Relaxed surfaces of RuMg8Tl3F27N6H24 (R-3)

Miller indices refer to the conventional cell with roughly a = 10.0 Å, c = 21.2 Å. A slab's termination, or an adsorbate's site, needn't be the most stable one. Unless it was free, the lattice is the bulk crystal's, which may come from another functional.

A (01-12) slab (54 F, 48 H, 16 Mg, 12 N, 2 Ru and 6 Tl atoms), relaxed in r2SCAN with the first 62 atoms held:
138
Lattice="9.0957 0 0 0 9.9895 0 0 0 28.9037" pbc="T T F"
H 2.418 7.411 11.576
Mg 7.342 3.284 11.766
F 2.738 3.365 11.781
H 5.684 6.738 11.845
N 2.804 8.332 11.793
F 0.07 2.497 12.167
H 7.163 6.052 12.154
F 0.07 7.492 12.167
H 2.073 8.932 12.179
N 6.432 6.652 12.54
H 3.553 8.246 12.488
F 6.498 1.629 12.552
Mg 1.894 1.71 12.567
H 6.818 7.574 12.758
F 3.746 0.918 12.935
F 3.679 5.767 12.928
F 1.024 9.986 13.243
Mg 5.537 0 13.278
Tl 0.914 4.995 13.339
H 6.065 6.243 13.404
H 4.373 2.49 13.489
F 7.28 4.081 13.606
F 7.347 9.133 13.587
H 4.135 4.142 13.669
H 7.755 1.563 13.9
H 5.64 3.496 13.939
F 4.574 8.318 13.945
N 4.634 3.323 14.025
Mg 0.073 8.368 13.994
F 1.853 2.499 14.427
F 1.857 7.486 14.432
H 0.076 2.109 14.603
Mg 3.675 6.658 14.738
N 8.268 1.666 14.778
F 8.229 6.772 14.763
H 4.39 3.166 15.004
F 5.49 5.859 15.037
H 8.434 0.747 15.2
F 5.582 0.754 15.174
H 7.711 2.247 15.412
Tl 2.813 0 15.511
F 2.813 4.995 15.511
Ru 7.361 4.995 15.511
H 7.011 7.742 15.611
F 0.044 9.236 15.849
H 6.287 9.243 15.823
F 0.137 4.131 15.986
H 1.237 6.823 16.019
N 6.454 8.324 16.245
F 6.493 3.217 16.26
Mg 1.951 3.332 16.284
H 5.551 7.88 16.42
F 3.769 2.503 16.591
F 3.773 7.49 16.596
Mg 5.553 1.621 17.029
N 0.992 6.666 16.998
F 1.052 1.672 17.078
H 9.082 6.494 17.083
H 6.967 8.426 17.123
F 7.375 0.857 17.436
H 1.491 5.847 17.354
F 7.442 5.908 17.417
F 6.911 2.743 7.124
H 2.427 6.297 7.054
H 3.827 6.96 7.827
N 2.894 6.46 7.938
F 5.289 7.418 7.902
F 2.612 1.582 8.076
F 0.028 0.716 8.313
Mg 7.378 1.454 8.299
Tl 6.586 5.1 8.28
H 3.115 5.546 8.399
H 2.259 6.98 8.547
F 0.097 5.703 8.619
H 1.616 2.807 8.725
F 6.292 0.021 8.868
Ru 1.848 9.957 8.866
H 0.737 4.298 8.965
F 3.728 4.325 9.256
F 3.663 9.179 9.345
H 4.241 2.67 9.424
N 1.049 3.382 9.372
H 5.008 1.133 9.513
F 1.051 8.183 9.575
Mg 5.537 8.279 9.595
H 0.219 2.871 9.672
N 4.499 1.864 10.019
F 7.432 2.468 9.951
F 7.352 7.495 10.002
H 1.615 3.567 10.202
Mg 0.035 6.601 10.317
H 3.632 1.456 10.373
F 4.643 6.709 10.512
F 1.925 0.842 10.708
H 5.051 2.221 10.797
F 1.882 5.855 10.858
H 3.185 8.737 10.931
Tl 8.225 9.841 10.99
Mg 3.758 5.011 11.059
F 8.235 4.996 11.2
F 5.52 4.066 11.48
F 5.556 9.201 11.451
Tl 4.684 5.091 17.407
H 1.263 7.499 17.534
Mg 0.109 0.007 17.68
H 8.802 3.622 17.683
F 4.724 0.02 17.901
F 2.007 4.272 18.051
F 1.875 9.065 18.114
H 8.028 2.357 18.397
Mg 3.738 8.329 18.526
F 8.175 8.4 18.523
H 2.873 1.914 18.642
N 8.374 3.305 18.563
H 7.6 3.926 18.77
F 5.506 2.535 18.898
F 5.613 7.555 18.978
Mg 7.406 6.719 19.138
F 2.832 6.721 19.273
H 9.053 3.337 19.366
H 1.563 1.331 19.497
F 0.067 0.67 19.552
N 2.552 1.649 19.573
Mg 1.87 5.128 19.797
F 0.147 6.232 19.783
H 3.124 0.858 19.918
Tl 6.318 0.046 20.04
F 6.627 5.164 20.058
H 2.534 2.469 20.185
Mg 5.301 3.867 20.214
F 3.671 9.253 20.281
H 0.854 7.761 20.361
H 0.638 9.438 20.375
F 3.561 4.363 20.543
F 0.962 3.675 20.567
H 2.172 8.782 20.697
N 1.142 8.633 20.833
H 0.919 8.582 21.82

A (01-12) slab (54 F, 48 H, 16 Mg, 12 N, 2 Ru and 6 Tl atoms), relaxed in r2SCAN with the first 51 atoms held:
138
Lattice="9.0957 0 0 0 9.9895 0 0 0 27.6994" pbc="T T F"
F 8.244 9.986 11.631
Mg 3.662 0 11.666
Tl 8.135 4.995 11.727
H 4.189 6.243 11.792
H 2.497 2.49 11.877
F 5.405 4.081 11.994
F 5.471 9.133 11.976
H 2.26 4.142 12.058
H 5.879 1.563 12.288
H 3.764 3.496 12.328
F 2.699 8.318 12.333
N 2.759 3.323 12.413
Mg 7.293 8.368 12.382
F 9.073 2.499 12.815
F 9.077 7.486 12.82
H 7.296 2.109 12.991
Mg 1.799 6.658 13.127
N 6.392 1.666 13.166
F 6.354 6.772 13.151
H 2.514 3.166 13.392
F 3.614 5.859 13.425
H 6.559 0.747 13.588
F 3.707 0.754 13.562
H 5.836 2.247 13.8
Tl 0.938 0 13.9
F 0.938 4.995 13.9
Ru 5.486 4.995 13.9
H 5.135 7.742 13.999
H 4.412 9.243 14.212
F 7.264 9.236 14.237
F 7.357 4.131 14.374
H 8.457 6.823 14.407
F 4.617 3.217 14.648
N 4.579 8.324 14.633
Mg 0.076 3.332 14.673
H 3.675 7.88 14.808
F 1.894 2.503 14.979
F 1.898 7.49 14.984
Mg 3.678 1.621 15.417
N 8.213 6.666 15.387
F 8.272 1.672 15.466
H 7.207 6.494 15.472
H 5.092 8.426 15.511
H 8.712 5.847 15.742
F 5.5 0.857 15.824
F 5.566 5.908 15.806
H 8.474 7.499 15.923
H 6.782 3.747 16.007
Mg 7.309 0 16.133
Tl 2.837 4.995 16.072
F 2.727 0.004 16.168
F 4.224 9.766 7.156
Tl 4.322 4.832 7.277
F 8.054 7.642 7.294
H 9.091 3.933 7.396
H 8.242 2.473 7.492
F 1.889 4.155 7.685
F 1.635 8.91 7.743
H 3.233 1.097 7.823
N 8.405 3.381 7.923
Ru 8.684 9.449 7.859
Tl 6.252 0.271 8.113
H 7.523 3.871 8.096
H 2.492 2.603 8.17
F 5.378 7.426 8.243
Mg 3.516 8.299 8.183
F 5.47 2.507 8.283
N 2.746 1.667 8.524
F 2.801 6.582 8.718
H 1.887 1.191 8.815
Mg 7.226 6.739 8.82
H 8.85 3.233 8.85
F 0.183 0.908 9.093
F 9.034 5.848 9.121
F 6.373 4.977 9.186
H 3.348 1.757 9.348
Mg 1.778 5 9.461
H 1.308 8.657 9.499
F 3.722 4.189 9.7
F 3.649 9.198 9.839
F 0.847 3.335 10.147
Mg 5.495 3.254 10.131
H 3.866 6.71 10.227
H 0.529 7.38 10.202
N 0.926 8.302 10.375
F 7.317 2.506 10.455
H 5.35 6.108 10.616
F 7.27 7.504 10.56
H 0.197 8.934 10.732
F 4.568 1.644 10.814
Mg 0.001 1.678 11.016
N 4.582 6.678 10.953
H 1.673 8.252 11.09
F 1.88 0.935 11.246
H 4.92 7.623 11.192
F 1.801 5.766 11.29
F 0.123 4.194 16.444
F 0.019 9.088 16.391
H 6.092 2.453 16.787
F 6.337 8.372 16.801
N 6.475 3.392 16.911
Mg 1.866 8.254 16.89
F 3.683 2.518 17.128
H 1.567 1.044 17.19
F 3.703 7.449 17.16
H 5.782 4.02 17.336
F 1.006 6.598 17.434
H 0.815 2.508 17.5
H 7.296 3.378 17.528
Mg 5.545 6.73 17.737
N 1.011 1.575 17.864
F 7.34 5.915 17.922
F 7.372 0.839 17.969
H 0.12 1.092 17.996
F 4.624 4.99 18.251
Mg 0.045 5.163 18.442
H 1.567 1.654 18.746
F 2.01 4.362 18.654
F 1.922 8.994 18.666
H 8.215 8.526 18.83
Tl 4.278 9.949 18.796
Mg 3.703 3.353 18.882
F 8.301 3.405 18.962
F 5.458 2.644 19.43
H 2.518 5.969 19.392
F 5.316 7.531 19.471
H 2.303 7.617 19.53
Mg 7.211 1.962 19.564
F 2.846 1.894 19.735
H 6.97 7.994 19.774
N 7.959 8.286 19.784
N 2.74 6.784 19.979
H 3.761 6.938 20.023
F 0.19 6.071 20.101
H 8.546 7.454 20.065
H 8.04 9.15 20.358
F 7.711 0.753 20.821
H 2.289 6.625 20.874

A (10-11) slab (54 F, 48 H, 16 Mg, 12 N, 2 Ru and 6 Tl atoms), relaxed in r2SCAN with the first 65 atoms held:
138
Lattice="9.0957 0 0 -3.6102 8.3486 0 0 0 30.2911" pbc="T T F"
N 6.415 3.762 11.478
F 0.097 7.913 11.568
H 2.949 7.929 11.589
F 1.861 5.678 11.909
Mg 3.678 1.57 11.983
F 8.272 1.639 11.972
H 7.163 4.267 11.962
H 6.028 3.036 12.086
F 3.68 3.558 12.374
Tl -2.672 7.732 12.374
H 1.333 4.081 12.662
F 5.5 1.438 12.839
H 0.198 2.849 12.786
F -0.911 5.477 12.776
Mg 3.683 5.546 12.765
H 0.802 7.536 13.159
F 3.654 7.552 13.18
N 0.946 3.355 13.27
H 1.677 2.686 13.52
F 2.727 1.204 13.728
Mg 7.309 1.174 13.71
F 5.467 5.37 13.734
H 0.579 3.802 14.115
N 0.969 7.323 14.147
F 7.289 3.137 14.211
H 1.525 6.468 14.234
F 2.744 5.207 14.504
Mg -1.811 5.12 14.581
H 0.065 7.199 14.607
H 1.482 8.089 14.591
F 0.004 0.899 14.651
F -1.712 7.106 15.026
Tl 4.524 3.004 15.077
H 4.847 6.245 15.214
F 6.348 0.78 15.45
F 0.004 4.881 15.4
Mg 1.857 0.72 15.506
H 4.864 7.864 15.58
N 4.602 6.936 15.927
F 1.795 2.671 15.968
H 7.745 2.758 15.957
H 3.597 6.901 16.115
F 3.68 0.57 16.376
Ru 1.875 4.744 16.376
F 6.423 4.744 16.376
H 0.154 2.588 16.637
N -0.852 2.553 16.826
H 5.101 6.73 16.795
F 1.956 6.818 16.785
Mg 5.504 0.42 17.246
H 7.983 1.625 17.173
F 1.012 0.36 17.303
F 3.747 4.608 17.352
H -1.096 3.244 17.538
F 5.463 2.382 17.727
Tl -0.774 6.485 17.676
F 7.356 0.241 18.102
H 3.686 2.29 18.145
H 2.269 1.4 18.161
F 1.007 4.281 18.248
Mg 5.561 4.369 18.171
H 2.226 3.021 18.518
F 5.557 6.352 18.541
N 2.782 2.165 18.605
H 3.172 5.686 18.637
F 3.797 2.726 7.223
H -0.241 4.098 7.242
F 5.292 0.451 7.521
H 3.224 0.74 7.623
F -2.406 6.54 7.608
H -1.475 5.274 7.679
N -0.955 4.382 7.903
H -1.598 7.869 7.864
H 7.469 3.609 7.996
Mg 2.193 7.158 8.094
N 2.45 0.412 8.2
H 1.732 1.182 8.225
Ru 5.394 2.41 8.339
F 3.873 6.528 8.257
F 0.798 2.392 8.454
H -0.513 4.442 8.831
F 5.519 4.374 8.936
H 2.781 0.27 9.153
Mg 5.628 6.345 9.245
F 0.953 6.368 9.214
F 7.241 2.127 9.392
Tl 2.778 3.891 9.455
F 5.411 8.304 9.756
F 4.698 1.782 10.173
Mg 0.02 1.947 10.169
F -1.734 6.196 10.209
H 3.766 8.138 10.168
H 5.826 0.505 10.412
H 2.358 7.153 10.359
F 0.031 4 10.515
H 6.777 3.308 10.635
N 2.819 8.035 10.582
F 1.917 1.762 10.987
F 4.598 5.914 11.009
Mg 0.009 5.935 11.067
H 5.683 4.428 11.222
F -1.723 4.102 19.049
Mg -3.543 8.337 19.027
F 1.014 8.291 19.038
H 2.065 6.86 19.152
N 2.782 6.185 19.44
H 2.936 1.937 19.593
F 0.088 1.917 19.658
F 4.648 4.034 19.893
H 3.552 6.701 19.871
F -1.769 8.086 19.888
Mg 0.08 3.918 19.968
H 2.37 5.512 20.087
F 0.105 5.927 20.448
H 6.026 5.871 20.716
F 4.611 7.764 20.738
Tl 6.429 1.983 20.802
Mg -0.006 7.972 20.767
F 1.851 3.821 20.93
F 3.547 1.627 21.18
H 0.642 1.404 21.425
Mg 3.689 3.598 21.504
H -1.907 4.917 21.459
N 6.447 5.622 21.61
F -0.765 3.696 21.707
F 1.748 7.704 21.759
H -2.203 6.459 22.022
H 5.764 5.139 22.211
F 3.474 5.462 22.255
Mg 3.527 7.341 22.255
N 0.849 1.247 22.42
H 1.659 0.608 22.498
F -0.931 7.533 22.462
F 5.207 3.416 22.576
H 1.049 2.152 22.826
H 0.018 0.806 22.905
Tl 0.577 5.519 23.016
F 4.345 8.346 23.533
